Relaxed crystal structures

OsMo2Te4 (P-1), relaxed in r2SCAN+rVV10:
{"group": "P-1", "cell": {"a": 7.168, "b": 7.076, "c": 7.076, "alpha": 94.48, "beta": 94.5, "gamma": 93.53}, "sites": [["Os", "2i", 0.2488, 0.4096, 0.5476], ["Mo", "2i", 0.5486, 0.2475, 0.4161], ["Mo", "2i", 0.4107, 0.5366, 0.2462], ["Te", "2i", 0.3798, 0.124, 0.7363], ["Te", "2i", 0.7321, 0.3744, 0.1221], ["Te", "2i", 0.1103, 0.7144, 0.3791], ["Te", "2i", 0.2062, 0.1986, 0.2142]]}

PbAl2Te4 (I422), relaxed in r2SCAN:
{"group": "I422", "cell": {"a": 8.277, "c": 6.714}, "sites": [["Pb", "2a", 0, 0, 0], ["Al", "4c", 0, 0.5, 0], ["Te", "8j", 0.1735, 0.6735, 0.25]]}

PbAl2Te4 (Cccm), relaxed in r2SCAN+rVV10:
{"group": "Cccm", "cell": {"a": 6.732, "b": 11.568, "c": 11.598}, "sites": [["Pb", "4a", 0, 0, 0.25], ["Al", "8l", 0.0014, 0.2586, 0], ["Te", "8k", 0.25, 0.25, 0.1751], ["Te", "8l", 0.7635, 0.0754, 0]]}

PbAl2Te4 (Pccn), relaxed in r2SCAN:
{"group": "Pccn", "cell": {"a": 6.731, "b": 11.899, "c": 11.989}, "sites": [["Pb", "4c", 0.25, 0.25, 0.1994], ["Al", "8e", 0.2469, 0.5077, 0.4922], ["Te", "8e", 0.0145, 0.0043, 0.1695], ["Te", "8e", 0.0122, 0.1696, 0.4878]]}

OsW2Te4 (P-1), relaxed in r2SCAN:
{"group": "P-1", "cell": {"a": 7.245, "b": 7.116, "c": 7.118, "alpha": 94.39, "beta": 94.32, "gamma": 93.38}, "sites": [["Os", "2i", 0.2498, 0.409, 0.549], ["W", "2i", 0.5492, 0.2506, 0.4162], ["W", "2i", 0.4115, 0.5376, 0.2493], ["Te", "2i", 0.3808, 0.1225, 0.7352], ["Te", "2i", 0.731, 0.3763, 0.1205], ["Te", "2i", 0.1107, 0.7129, 0.3815], ["Te", "2i", 0.2095, 0.2005, 0.2163]]}
